Relaxed point defects in In7GaO12 (C2/c)

Each is one defect in a periodic cell, named by the atoms that it adds and removes. Nearby atoms may have rearranged, and its site needn't be the most stable one. Unless it was free, the lattice is the bulk crystal's, which may come from another functional.

One interstitial In atom (Ga4In29O48, charge +3), loosely relaxed in r2SCAN:
81
Lattice="-7.083 0 7.1203 0 -10.0448 0 7.0878 0 7.123" pbc="T T T"
In 0.142 -6.125 1.645
In 1.533 -2.469 1.566
O 0.281 -8.423 1.654
O -0.305 -1.261 1.718
In -1.761 -2.853 1.843
O 0.058 -4.046 2.077
O -1.764 -6.285 3.07
O 2.04 -1.322 3.289
In 0.298 -9.978 3.364
O 1.519 -6.032 3.373
O -1.625 -9.082 3.602
In -3.555 -0.044 3.593
O 2.079 -8.777 3.879
O -2.05 -3.652 3.904
In -0.297 -4.861 4.068
In 5.008 -2.43 5.048
In -1.977 -7.541 5.1
O 3.808 -6.396 5.185
O 3.195 -3.665 5.228
O -3.276 -1.419 5.211
O -3.823 -8.708 5.276
In 1.774 -7.242 5.327
O -3.425 -5.884 5.345
In 1.78 -2.055 5.343
O -0.038 -0.82 5.251
O 3.6 -0.827 5.423
O -0.254 -6.401 5.525
O 0.347 -3.593 5.565
In -1.504 -2.439 5.633
O 1.532 -8.759 6.774
O -1.488 -8.694 6.833
O -5.653 -3.782 6.771
O 5.49 -3.556 6.821
In 3.752 -4.981 6.889
In -3.219 -0.039 6.883
In -7.074 -10.003 7.111
Ga 0.023 -10.04 7.121
O 5.13 -9.008 7.083
O -1.927 -4.042 7.076
O 1.942 -6.007 7.161
In 0.006 -5.021 7.186
O -5.146 -0.969 7.172
In 3.235 -10.034 7.321
O 5.674 -6.188 7.343
In -3.773 -5.028 7.299
O -5.366 -6.507 7.393
O 1.534 -1.331 7.395
O -1.491 -1.264 7.46
In 1.507 -7.547 8.647
O 0.292 -3.579 8.742
O -3.442 -9.329 8.83
O 3.552 -4.152 8.83
In -1.673 -7.968 8.891
In 5.11 -7.972 8.923
O -0.284 -6.368 8.851
In -1.766 -2.803 8.899
O 0.087 -9.205 8.98
O -3.123 -6.39 8.984
O -3.836 -3.648 9
O 3.882 -1.328 8.962
O 3.178 -8.713 9.08
In -4.742 -7.761 9.138
In 2.047 -2.496 9.125
O -1.995 -1.276 10.343
O 2.105 -6.35 10.358
In 0.341 -4.968 10.369
In -3.516 -5.015 10.65
O 1.611 -0.992 10.636
Ga 3.546 -4.968 10.677
Ga -3.492 -0.044 10.705
O -1.574 -4.032 10.754
In -0.258 -0.027 10.889
O -2.006 -8.709 10.951
O 2.026 -3.731 11.017
O -0.009 -5.904 12.228
In 1.836 -7.163 12.384
O 0.331 -8.668 12.528
In 1.772 -2.178 12.456
In -1.524 -7.539 12.639
O -0.283 -1.388 12.625
Ga -0.174 -4.665 13.572

One interstitial In atom (Ga4In29O48, charge +1), loosely relaxed in r2SCAN:
81
Lattice="-7.083 0 7.1203 0 -10.0448 0 7.0878 0 7.123" pbc="T T T"
O 0.285 -8.442 1.643
In 0.139 -6.111 1.617
In 1.544 -2.459 1.565
O -0.299 -1.258 1.717
In -1.752 -2.846 1.848
O 0.076 -4.018 2.091
O -1.821 -6.259 3.115
O 2.047 -1.317 3.29
In 0.293 -9.974 3.355
O 1.533 -6.036 3.381
O -1.626 -9.062 3.585
Ga -3.525 -4.98 3.55
In -3.547 -0.042 3.583
O 2.082 -8.78 3.878
O -2.048 -3.639 3.905
In -0.284 -4.851 4.065
In -1.988 -7.529 5.096
In 5.014 -2.437 5.063
O 3.797 -6.399 5.177
O 3.2 -3.662 5.233
O -3.264 -1.412 5.205
O -0.035 -0.815 5.248
O -3.821 -8.713 5.267
In 1.773 -7.242 5.327
O -3.438 -5.881 5.348
In 1.784 -2.058 5.338
O 3.6 -0.829 5.422
O -0.255 -6.4 5.527
O 0.354 -3.591 5.578
In -1.497 -2.441 5.629
O 1.527 -8.763 6.773
O -1.485 -8.693 6.827
O -5.61 -3.758 6.777
O 5.493 -3.562 6.84
In 3.752 -4.991 6.891
In -3.217 -0.031 6.879
In -7.074 -10.001 7.112
Ga 0.023 -10.04 7.118
O 5.125 -9.033 7.072
O -1.923 -4.036 7.075
O 1.932 -6.008 7.169
In 0.002 -5.02 7.188
O -5.138 -0.958 7.168
In 3.236 -10.039 7.323
In -3.772 -5.029 7.298
O -5.358 -6.522 7.365
O 5.588 -6.24 7.361
O 1.531 -1.336 7.393
O -1.488 -1.26 7.459
In 1.5 -7.547 8.649
O -3.432 -9.336 8.833
O 3.552 -4.147 8.832
O 0.292 -3.58 8.751
In -1.678 -7.968 8.89
In 5.079 -7.941 8.901
O -0.293 -6.368 8.857
In -1.763 -2.801 8.9
O 0.083 -9.208 8.977
O -3.123 -6.388 8.972
O -3.819 -3.641 9.003
O 3.881 -1.328 8.96
O 3.162 -8.72 9.079
In -4.74 -7.766 9.122
In 2.056 -2.504 9.121
O -1.986 -1.279 10.35
O 2.093 -6.352 10.357
In 0.336 -4.972 10.385
O 1.614 -0.998 10.63
In -3.521 -5.017 10.651
Ga -3.489 -0.041 10.707
O -1.574 -4.03 10.756
O -2.007 -8.713 10.948
In -0.253 -0.028 10.888
O 2.03 -3.737 11.017
O -0.026 -5.914 12.243
In 1.83 -7.17 12.378
O 0.326 -8.678 12.516
In 1.784 -2.175 12.452
In -1.537 -7.545 12.642
O -0.275 -1.397 12.624
Ga -0.142 -4.667 13.611

One interstitial In atom (Ga4In29O48, charge +2, atomic moments summing to 0.7 μB), loosely relaxed in r2SCAN:
81
Lattice="-7.083 0 7.1203 0 -10.0448 0 7.0878 0 7.123" pbc="T T T"
In 0.139 -6.12 1.637
In 1.538 -2.464 1.565
O 0.278 -8.434 1.651
O -0.301 -1.259 1.716
In -1.756 -2.848 1.846
O 0.069 -4.034 2.083
O -1.781 -6.273 3.087
O 2.043 -1.32 3.289
In 0.294 -9.98 3.36
O 1.53 -6.035 3.38
O -1.626 -9.072 3.593
Ga -3.533 -4.972 3.553
In -3.553 -0.044 3.588
O 2.078 -8.778 3.876
O -2.046 -3.646 3.904
In -0.284 -4.847 4.072
In -1.982 -7.537 5.1
In 5.009 -2.432 5.056
O 3.805 -6.395 5.183
O 3.197 -3.662 5.226
O -3.27 -1.419 5.208
O -0.038 -0.817 5.25
O -3.822 -8.711 5.27
In 1.776 -7.241 5.328
O -3.43 -5.884 5.345
In 1.782 -2.055 5.342
O 3.598 -0.825 5.422
O -0.255 -6.4 5.524
O 0.352 -3.59 5.578
In -1.499 -2.442 5.633
O 1.53 -8.76 6.773
O -1.486 -8.695 6.83
O -5.634 -3.775 6.777
O 5.487 -3.551 6.834
In 3.747 -4.98 6.89
In -3.218 -0.036 6.879
Ga 0.023 -10.041 7.121
O 5.125 -9.014 7.074
O -1.928 -4.041 7.076
O 1.936 -6.007 7.165
In 0.001 -5.021 7.187
O -5.144 -0.963 7.169
In 3.235 -10.037 7.323
O 5.64 -6.198 7.343
In -3.775 -5.031 7.298
O -5.362 -6.524 7.382
O 1.532 -1.333 7.394
O -1.491 -1.262 7.46
In 1.502 -7.547 8.648
O 0.291 -3.58 8.747
O -3.435 -9.335 8.831
O 3.553 -4.149 8.832
In -1.676 -7.97 8.89
In 5.087 -7.964 8.911
O -0.289 -6.368 8.856
In -1.764 -2.801 8.898
O 0.086 -9.208 8.979
O -3.122 -6.387 8.977
O -3.827 -3.644 9.002
O 3.882 -1.327 8.962
O 3.166 -8.718 9.08
In -4.734 -7.766 9.126
In 2.051 -2.499 9.122
O -1.99 -1.278 10.347
O 2.104 -6.349 10.355
In 0.34 -4.969 10.377
O 1.611 -0.998 10.633
In -3.515 -5.016 10.65
Ga -3.491 -0.043 10.704
O -1.572 -4.03 10.757
O -2.008 -8.711 10.948
In -0.255 -0.028 10.887
O 2.029 -3.733 11.018
O -0.012 -5.912 12.233
In 1.834 -7.168 12.381
O 0.329 -8.674 12.52
In 1.776 -2.177 12.454
In -1.528 -7.54 12.634
O -0.281 -1.392 12.625
Ga -0.169 -4.675 13.602
In 0.011 -10.001 14.234

O in place of one Ga atom (Ga3In28O49, charge +1, atomic moments summing to 1.7 μB), loosely relaxed in r2SCAN:
80
Lattice="-7.083 0 7.1203 0 -10.0448 0 7.0878 0 7.123" pbc="T T T"
O 0.25 -8.572 1.623
In 1.521 -2.481 1.572
O -0.35 -1.243 1.703
In 2.051 -7.592 2.064
In -1.754 -2.807 2.058
O 0.052 -3.856 2.191
O -2.003 -6.271 3.228
In 0.262 -10 3.349
O 2.032 -1.335 3.303
Ga 3.523 -10.032 3.542
O 1.613 -6.009 3.5
O -1.619 -9.044 3.605
Ga -3.539 -5.029 3.581
In -0.276 -5.044 3.827
O 2 -8.782 3.896
O -2.107 -3.706 3.975
In -2.05 -7.525 5.108
O -3.873 -8.71 5.25
O 3.771 -6.425 5.164
O -3.256 -1.39 5.183
In 1.74 -7.252 5.335
O -0.048 -0.849 5.256
O -3.522 -5.899 5.412
O 3.336 -3.641 5.441
In 1.767 -2.097 5.356
O 3.575 -0.823 5.41
O -0.293 -6.433 5.495
O 0.357 -3.675 5.455
In -1.493 -2.481 5.611
O 1.501 -8.774 6.789
O -1.537 -8.702 6.836
O -5.44 -3.669 6.838
In 3.713 -5.121 6.943
O 5.899 -3.769 6.863
In -3.273 -0.019 6.896
O 6.728 -4.688 7.009
Ga -0.011 -10.041 7.114
In 7.076 -10.019 7.119
O 5.13 -9.028 7.062
In -0.035 -5.036 7.128
O -1.941 -4.034 7.076
O 1.877 -6.035 7.176
O -5.166 -0.963 7.153
In 3.253 -10.003 7.332
O -5.343 -6.621 7.312
In -3.83 -4.973 7.306
O 5.406 -6.31 7.386
O 1.531 -1.335 7.399
O -1.52 -1.265 7.451
In 1.479 -7.574 8.666
O 0.279 -3.618 8.741
O -3.594 -9.214 8.819
O -0.35 -6.379 8.825
O 3.618 -4.083 8.765
In -1.778 -7.953 8.887
In 5.296 -7.811 8.908
O -3.238 -6.371 8.894
In -1.768 -2.81 8.883
O 0.036 -9.206 8.978
O 3.247 -8.647 9.05
O 3.858 -1.323 8.984
O -3.802 -3.621 9.088
In 2.037 -2.517 9.116
O 2.096 -6.337 10.309
O -2.028 -1.247 10.301
In 0.293 -4.998 10.423
O 1.584 -1.006 10.639
In 3.528 -10.031 10.683
In -3.538 -5.03 10.679
O -1.61 -4.028 10.745
O -2.052 -8.709 10.94
In -0.291 -0.034 10.885
O 2.026 -3.755 10.974
O -0.059 -6.121 12.111
In -2.086 -2.414 12.095
In 1.756 -7.188 12.322
In 1.788 -2.213 12.443
O 0.318 -8.795 12.503
In -1.528 -7.534 12.651
O -0.328 -1.491 12.65

O in place of one Ga atom (Ga3In28O49, charge -1), loosely relaxed in r2SCAN:
80
Lattice="-7.083 0 7.1203 0 -10.0448 0 7.0878 0 7.123" pbc="T T T"
In 0.005 -0.018 0.019
O 0.279 -8.639 1.631
In 1.47 -2.524 1.626
O -0.338 -1.273 1.736
In -1.758 -2.918 1.841
O 0.08 -3.935 2.121
O -1.991 -6.303 3.235
O 2.029 -1.327 3.29
In 0.282 -10.008 3.351
O 1.598 -6.042 3.497
In 3.52 -5.015 3.544
O -1.601 -9.056 3.615
Ga -3.529 -5.03 3.571
In -3.526 -0.011 3.561
Ga 3.535 -0.009 3.579
In -0.277 -5.045 3.794
O 2.028 -8.777 3.899
O -2.071 -3.689 3.899
In -2.007 -7.533 5.102
O 3.823 -6.411 5.135
In 5.006 -2.466 5.109
O 3.142 -3.686 5.153
O -3.269 -1.415 5.21
O -3.832 -8.763 5.279
In 1.798 -7.226 5.342
In 1.755 -2.109 5.331
O -0.05 -0.845 5.265
In -5.233 -7.187 5.351
O -3.435 -5.879 5.374
O 3.547 -0.823 5.41
O -0.262 -6.437 5.502
O 0.307 -3.67 5.451
In -1.514 -2.52 5.585
In 5.5 -7.564 5.658
O -5.594 -3.935 6.612
O 1.527 -8.772 6.8
O -1.514 -8.706 6.854
In 3.842 -5.004 6.921
In -3.251 -0.05 6.928
O 5.092 -3.308 6.958
O 5.157 -9.174 7.089
In 0.014 -5.029 7.119
O -1.933 -4.073 7.092
Ga 0.01 -0.002 7.121
O 1.942 -6.002 7.162
O -5.142 -1.097 7.178
O -5.171 -6.686 7.342
O 5.295 -6.433 7.396
In -3.767 -5.141 7.357
O 1.523 -1.353 7.405
In 3.264 -0.016 7.359
O -1.512 -1.292 7.452
In 1.53 -7.544 8.664
O 0.28 -3.599 8.734
O -3.552 -9.246 8.841
O -0.297 -6.371 8.846
In -1.749 -7.957 8.926
In 5.312 -7.828 8.897
O 3.448 -4.229 8.903
O -3.846 -3.64 8.95
In -1.786 -2.825 8.902
O 0.046 -9.2 8.988
O 3.856 -1.348 9.027
O 3.257 -8.658 9.063
O -3.124 -6.377 9.067
In 2.064 -2.541 9.13
In -5.01 -7.59 9.161
O 1.987 -6.398 10.438
In 0.311 -4.963 10.415
O -2.025 -1.288 10.359
O 1.599 -0.967 10.619
O -1.589 -4.04 10.737
In -0.289 -0.016 10.901
O -2.02 -8.715 10.988
O 1.999 -3.733 11.012
In 1.768 -2.188 12.417
O 0.286 -8.626 12.509
O 0.207 -5.675 12.462
O -0.254 -1.389 12.601
O 0.18 -4.578 13.477

O in place of one Ga atom (Ga3In28O49, charge -3), loosely relaxed in r2SCAN:
80
Lattice="-7.083 0 7.1203 0 -10.0448 0 7.0878 0 7.123" pbc="T T T"
In 0.001 -0.05 0.063
In 1.482 -2.552 1.614
O 0.267 -8.634 1.683
In -1.761 -2.906 1.821
O -0.335 -1.28 1.776
O 0.083 -3.942 2.122
O -1.966 -6.268 3.224
O 2.014 -1.332 3.309
In 0.263 -9.991 3.384
O 1.586 -6.032 3.501
O -1.625 -9.029 3.64
Ga -3.517 -4.989 3.56
In 3.531 -5.019 3.585
Ga 3.529 -0.027 3.59
In -0.281 -5.027 3.811
O 2.006 -8.779 3.937
O -2.05 -3.641 3.901
In -2.075 -7.478 5.127
In 5.01 -2.473 5.131
O 3.766 -6.433 5.169
O 3.13 -3.679 5.2
O -3.264 -1.341 5.225
O -3.898 -8.663 5.253
O -0.064 -0.823 5.291
In 1.766 -7.208 5.367
O -3.426 -5.817 5.364
In 1.746 -2.091 5.359
O 3.528 -0.838 5.449
O -0.281 -6.413 5.502
O 0.297 -3.64 5.467
In 5.508 -7.588 5.634
In -1.538 -2.481 5.613
O -5.441 -3.902 6.598
O 1.487 -8.744 6.836
In -3.289 -9.994 6.93
O -1.548 -8.665 6.886
In 3.881 -5.022 6.92
O 5.212 -3.381 6.937
O 5.136 -9.186 7.129
In 0.02 -4.992 7.142
O -1.934 -4.029 7.108
Ga -0.038 -10 7.168
O 1.953 -5.958 7.16
O -5.114 -1.097 7.228
O -5.061 -6.792 7.327
In -3.773 -5.134 7.344
In 3.229 -10.019 7.377
O 5.334 -6.446 7.392
O 1.494 -1.326 7.428
O -1.536 -1.255 7.477
In 1.51 -7.463 8.706
O -0.304 -6.343 8.718
O 0.272 -3.59 8.805
O -3.548 -9.228 8.881
In 5.304 -7.818 8.907
O 3.498 -4.174 8.86
In -1.783 -2.815 8.926
O 0.034 -9.177 9.045
O -3.838 -3.65 8.993
O 3.856 -1.31 9.028
O 3.227 -8.621 9.07
In -1.712 -7.894 9.061
O -3.132 -6.361 9.114
In 2.062 -2.516 9.133
In -5.008 -7.595 9.188
O 2.125 -6.27 10.365
O -2.031 -1.301 10.385
In 0.315 -4.921 10.595
O 1.597 -0.938 10.635
In 3.521 -9.997 10.705
O -1.621 -4.013 10.769
O -2.084 -8.815 11.045
O 2.095 -3.637 10.957
In -0.279 -0.004 10.984
O -0.275 -6.693 11.441
In 1.643 -7.041 12.438
In 1.794 -2.19 12.442
O -0.242 -1.462 12.626
O 0.361 -8.832 12.681
O 0.757 -4.856 12.936

O in place of one Ga atom (Ga3In28O49, charge +2, atomic moments summing to 0.8 μB), loosely relaxed in r2SCAN:
80
Lattice="-7.083 0 7.1203 0 -10.0448 0 7.0878 0 7.123" pbc="T T T"
O 0.253 -8.61 1.626
In 1.54 -2.467 1.552
O -0.336 -1.305 1.716
In -1.787 -2.819 1.982
In 2.047 -7.613 2.081
O 0.031 -3.97 2.051
O -2.019 -6.273 3.223
O 2.025 -1.344 3.296
In 0.261 -10.013 3.356
Ga 3.526 -10.038 3.547
O 1.604 -6.009 3.498
O -1.616 -9.045 3.604
Ga -3.534 -5.026 3.585
In 3.533 -5.022 3.557
In -0.28 -5.063 3.826
O 2 -8.787 3.905
O -2.04 -3.689 3.915
In -2.038 -7.534 5.111
O 3.774 -6.424 5.162
O -3.257 -1.405 5.179
O -3.854 -8.722 5.264
In 1.737 -7.254 5.341
O -0.043 -0.848 5.257
O -3.504 -5.876 5.403
O 0.361 -3.684 5.42
O 3.331 -3.645 5.417
In 1.771 -2.098 5.356
O 3.576 -0.824 5.408
O -0.293 -6.434 5.501
In -1.482 -2.473 5.594
O 1.501 -8.773 6.794
O -1.53 -8.703 6.839
O 5.86 -3.774 6.829
O -5.481 -3.67 6.835
In 3.709 -5.119 6.933
In -3.26 -0.028 6.902
O 6.726 -4.685 7.026
Ga -0.01 -10.042 7.113
In 7.074 -10.02 7.121
O 5.137 -9.041 7.073
In -0.035 -5.033 7.127
O -1.935 -4.023 7.063
O -5.172 -0.947 7.143
O 1.874 -6.039 7.191
In 3.243 -9.997 7.329
In -3.828 -4.947 7.294
O -5.317 -6.591 7.358
O 5.424 -6.304 7.384
O -1.519 -1.267 7.446
O 1.525 -1.335 7.396
In 1.467 -7.581 8.677
O 0.281 -3.616 8.738
O -3.59 -9.22 8.827
O 3.593 -4.105 8.767
In -1.784 -7.956 8.881
In 5.297 -7.819 8.912
O -3.251 -6.37 8.881
O -0.363 -6.368 8.855
In -1.762 -2.806 8.881
O 0.03 -9.203 8.978
O 3.851 -1.316 8.967
O 3.247 -8.633 9.057
O -3.801 -3.617 9.081
In 2.028 -2.504 9.114
O -2.023 -1.252 10.305
O 2.024 -6.362 10.373
In 0.299 -4.98 10.423
O 1.584 -0.998 10.643
In 3.533 -10.035 10.683
O -1.599 -4.044 10.753
O -2.046 -8.7 10.944
In -0.291 -0.023 10.879
O 2.044 -3.755 10.974
In -2.076 -2.414 12.099
O -0.023 -6.022 12.265
In 1.811 -7.196 12.383
In 1.786 -2.206 12.441
O 0.307 -8.716 12.491
O -0.328 -1.448 12.647
In -1.555 -7.551 12.671

O in place of one Ga atom (Ga3In28O49, charge -2, atomic moments summing to 0.9 μB), loosely relaxed in r2SCAN:
80
Lattice="-7.083 0 7.1203 0 -10.0448 0 7.0878 0 7.123" pbc="T T T"
In 0 -0.039 0.029
O 0.269 -8.633 1.652
In 1.5 -2.502 1.656
In -1.75 -2.92 1.823
O -0.332 -1.269 1.756
O 0.097 -3.904 2.157
O -1.982 -6.29 3.243
O 2.037 -1.311 3.317
In 0.277 -9.989 3.365
O 1.588 -6.036 3.488
In -3.536 -10.037 3.559
Ga 3.548 -10.043 3.59
O -1.612 -9.044 3.628
Ga -3.537 -5.027 3.559
In 3.53 -5.025 3.568
In -0.283 -5.04 3.802
O 2.024 -8.772 3.904
O -2.082 -3.676 3.903
In -2.054 -7.5 5.109
O 3.781 -6.429 5.147
In 5.02 -2.487 5.118
O 3.143 -3.684 5.198
O -3.259 -1.378 5.206
O -3.859 -8.714 5.261
In 1.786 -7.219 5.342
In 1.756 -2.103 5.35
O -0.053 -0.839 5.273
O -3.476 -5.851 5.38
O 3.554 -0.842 5.431
O -0.278 -6.43 5.502
O 0.303 -3.659 5.458
In 5.537 -7.557 5.631
In -1.522 -2.508 5.591
O 1.513 -8.768 6.802
O -5.464 -3.741 6.769
O -1.527 -8.694 6.856
In 3.858 -5.024 6.918
O 5.243 -3.41 6.931
In -3.266 -0.003 6.922
Ga -0.002 -10.036 7.136
O 5.152 -9.18 7.093
In 0.013 -5.022 7.125
O -1.937 -4.056 7.095
O 1.936 -5.985 7.155
O -5.121 -1.055 7.21
O -5.193 -6.66 7.318
O 5.265 -6.454 7.418
In -3.756 -5.145 7.37
O 1.515 -1.35 7.418
In 3.258 -0.004 7.36
O -1.522 -1.279 7.457
In 1.534 -7.519 8.66
O -3.556 -9.224 8.847
O -0.304 -6.381 8.782
O 0.276 -3.614 8.761
In 5.302 -7.835 8.903
O 3.469 -4.184 8.876
In -1.783 -2.818 8.913
O 0.046 -9.201 9.005
In -1.74 -7.953 8.956
O -3.828 -3.643 8.992
O 3.861 -1.349 9.015
O 3.243 -8.667 9.06
In -5.025 -7.579 9.143
O -3.134 -6.383 9.072
In 2.058 -2.55 9.143
O 2.1 -6.349 10.355
O -2.027 -1.284 10.365
In 0.28 -4.999 10.456
O 1.608 -0.969 10.605
O -1.617 -4.016 10.734
In -0.285 -0.032 10.931
O -2.033 -8.746 10.998
O 1.993 -3.735 11.038
O -0.123 -6.287 11.963
In 1.73 -7.163 12.433
In 1.787 -2.152 12.415
O 0.351 -8.829 12.586
O -0.243 -1.456 12.603
O 0.432 -4.345 13.415

O in place of one In atom (Ga4In27O49, charge +1, atomic moments summing to 1.7 μB), loosely relaxed in r2SCAN:
80
Lattice="-7.083 0 7.1203 0 -10.0448 0 7.0878 0 7.123" pbc="T T T"
In 1.448 -2.609 1.547
O 0.278 -8.734 1.64
O -0.617 -1.326 1.712
O 0.115 -4.231 1.799
O -2.039 -6.347 3.228
O 1.882 -1.351 3.229
In 0.297 -9.95 3.456
O 1.587 -5.998 3.492
In -3.56 -9.992 3.649
O -1.613 -9.069 3.646
In 3.533 -5.016 3.573
In -0.337 -5.023 3.687
O 2.039 -8.749 3.902
O -2.134 -3.798 3.993
In -2.03 -7.5 5.146
In 5.051 -2.491 5.082
O 3.818 -6.398 5.206
O -3.28 -1.402 5.236
O -3.874 -8.708 5.345
In 1.772 -7.179 5.339
In -5.313 -7.131 5.34
O 0.301 -3.662 5.349
O 3.24 -3.662 5.328
In 1.771 -2.128 5.337
O -0.013 -0.84 5.33
O 3.557 -0.842 5.347
O -3.506 -5.899 5.43
O -0.274 -6.396 5.47
In -1.507 -2.488 5.595
O 5.675 -3.797 6.683
O 1.505 -8.747 6.778
O -5.523 -3.783 6.778
O -1.527 -8.701 6.86
O 5.157 -9.069 7.031
In 3.882 -5.024 6.988
In -3.276 -0.049 6.956
Ga -0.005 -10.028 7.147
Ga -7.056 -5.069 7.13
In 0.01 -5.016 7.105
O -1.931 -4.034 7.072
In 3.247 -9.95 7.22
O 1.958 -5.998 7.187
O -5.231 -1.024 7.222
In -3.811 -5.009 7.34
O -5.56 -6.414 7.393
O 5.583 -6.347 7.449
O 1.661 -1.351 7.447
O -1.508 -1.271 7.465
In 1.52 -7.548 8.667
O 0.28 -3.621 8.733
O -3.6 -9.2 8.827
O -0.315 -6.373 8.833
In -1.77 -7.925 8.899
In 5.316 -7.867 8.9
O 3.428 -4.232 8.879
In -1.77 -2.825 8.899
O 5.313 -2.16 8.898
O 0.062 -9.2 8.972
O 3.266 -8.734 9.037
O -3.223 -6.372 8.964
O 4.163 -1.323 8.961
In -5.058 -7.548 9.131
O -3.819 -3.618 9.067
In 2.093 -2.61 9.13
O -2.032 -1.272 10.332
O 2.021 -6.416 10.408
In 0.272 -5.012 10.46
O 1.694 -1.024 10.573
Ga -3.535 -10.029 10.652
Ga 3.516 -5.072 10.671
O -1.608 -4.039 10.725
In -0.264 -0.051 10.842
O -2.013 -8.703 10.939
O 1.983 -3.784 11.02
O -0.033 -5.9 12.37
O 0.334 -8.708 12.452
In 1.775 -2.258 12.46
O -0.259 -1.403 12.559
In -1.509 -7.5 12.652
In 0.022 -9.993 14.148

O in place of one In atom (Ga4In27O49, charge -1), loosely relaxed in r2SCAN:
80
Lattice="-7.083 0 7.1203 0 -10.0448 0 7.0878 0 7.123" pbc="T T T"
In 1.479 -2.541 1.529
O 0.32 -8.644 1.592
O -0.319 -1.375 1.658
In -1.782 -7.837 1.858
O 0.039 -4.194 1.866
O -2.063 -6.19 3.092
O 2.023 -1.36 3.265
In 0.264 -0.004 3.305
O -1.599 -9.231 3.434
In -3.522 -9.97 3.603
O 1.529 -6.046 3.594
In 3.504 -5.012 3.567
In -0.408 -5.131 3.744
O 2.047 -8.799 3.846
O -2.029 -3.631 3.815
In 5.053 -2.507 5.117
O 3.837 -6.434 5.179
O -3.27 -1.428 5.195
O -3.948 -8.783 5.33
In 1.83 -7.312 5.333
In -5.191 -7.124 5.316
O 3.21 -3.696 5.288
In 1.768 -2.154 5.314
O -0.011 -0.903 5.251
O -3.662 -5.649 5.37
O 0.296 -3.786 5.378
O 3.582 -0.874 5.413
In -1.515 -2.499 5.539
O -1.529 -7.554 5.731
O -0.366 -6.645 5.669
In -3.289 -10.02 6.843
O 1.552 -8.814 6.783
O -1.351 -8.521 6.816
O -5.611 -3.722 6.793
O 5.554 -3.693 6.835
In 3.831 -5.077 6.927
O 5.167 -9.055 7.073
O 1.893 -6.027 7.114
Ga -7.082 -5.041 7.118
O -1.928 -3.983 7.085
Ga 0.09 -0.066 7.105
In -0.02 -4.999 7.168
O -5.145 -0.995 7.172
In -3.839 -4.976 7.291
In 3.311 0 7.346
O -5.561 -6.356 7.411
O 5.571 -6.32 7.432
O 1.543 -1.386 7.378
O -1.525 -1.17 7.419
In 1.488 -7.551 8.66
O -3.527 -9.174 8.778
O 3.466 -4.158 8.789
O 0.256 -3.582 8.76
O -0.003 -9.199 8.935
O -0.345 -6.351 8.854
In 5.306 -2.923 8.892
In -1.79 -2.771 8.888
O 3.224 -8.645 9.02
In -1.788 -7.89 8.967
O -3.248 -6.343 8.991
O -3.835 -3.622 9.043
O 3.862 -1.352 8.953
In -5.054 -7.539 9.112
In 2.049 -2.509 9.144
O 1.989 -6.359 10.349
O -2.017 -1.267 10.347
In 0.287 -4.979 10.494
O 1.614 -0.951 10.618
Ga 3.537 -5.041 10.684
O -1.628 -4.029 10.721
Ga -3.534 -0.017 10.668
In -0.265 -0.007 10.887
O -2.025 -8.704 10.976
O 1.99 -3.707 10.967
O -0.014 -5.873 12.381
In 1.78 -2.208 12.45
O 0.335 -8.677 12.489
O -0.279 -1.395 12.591
In -1.46 -7.512 12.708
In 0.024 -10.026 14.219

O in place of one In atom (Ga4In27O49, charge -3), loosely relaxed in r2SCAN:
80
Lattice="-7.083 0 7.1203 0 -10.0448 0 7.0878 0 7.123" pbc="T T T"
Ga 0.003 -5.008 0.019
O 0.28 -8.593 1.628
In 1.362 -2.566 1.56
O -0.267 -1.257 1.732
In -1.765 -7.845 1.778
O 0.229 -4.338 1.827
O -2.056 -6.357 3.229
O 2.046 -1.356 3.286
In 0.276 -0.003 3.316
O 1.61 -5.997 3.546
O -1.592 -9.038 3.635
Ga -3.529 -5.012 3.557
In 3.52 -4.974 3.586
In -3.52 -0.001 3.598
In -0.359 -4.984 3.687
O 2.02 -8.763 3.885
O -2.096 -3.868 4.089
In -2.03 -7.5 5.12
O 3.846 -6.387 5.203
In 5.065 -2.503 5.175
O -3.267 -1.398 5.235
O -3.855 -8.72 5.299
In 1.781 -7.196 5.329
O 3.212 -3.643 5.312
O -0.048 -0.833 5.268
In -5.313 -7.16 5.354
O 0.352 -3.649 5.393
In 1.775 -2.077 5.352
O 3.585 -0.814 5.363
O -0.284 -6.392 5.474
O -3.516 -5.931 5.46
In -1.516 -2.521 5.541
O 5.68 -3.848 6.614
O 1.492 -8.743 6.781
O -5.52 -3.753 6.766
O -1.527 -8.695 6.859
In -3.272 -0.039 6.932
O 5.136 -9.014 7.041
In 3.93 -4.963 7.006
O 1.956 -6.022 7.133
In 0.045 -4.99 7.103
O -1.91 -4.043 7.119
Ga -0.009 -0.004 7.134
In 3.24 -9.966 7.245
O -5.147 -0.997 7.162
In 7.035 -0.05 7.16
In -3.828 -4.978 7.337
O -5.531 -6.393 7.382
O -1.524 -1.274 7.449
O 1.485 -1.309 7.431
O 5.601 -6.341 7.459
O 4.116 -1.661 8.022
In 1.53 -7.52 8.663
O -3.583 -9.174 8.825
O -0.313 -6.351 8.823
O 0.315 -3.595 8.751
In -1.766 -7.913 8.909
O 3.282 -4.396 8.872
In -1.758 -2.812 8.91
O 0.047 -9.166 8.989
O 3.261 -8.716 9.037
O -3.212 -6.351 8.985
In -5.061 -7.505 9.145
O -3.838 -3.586 9.052
In 2.201 -2.594 9.096
O 4.145 -1.679 9.537
O 2.004 -6.439 10.431
O -2.003 -1.269 10.356
In 0.307 -4.988 10.471
O 1.625 -0.997 10.59
O -1.607 -4.035 10.703
Ga -3.545 -0.009 10.662
In -0.262 -0.029 10.89
O -2.007 -8.688 10.952
O 1.994 -3.77 11.049
O -0.01 -5.93 12.346
O 0.329 -8.734 12.538
In 1.779 -2.217 12.456
O -0.259 -1.391 12.584
In -1.486 -7.494 12.688
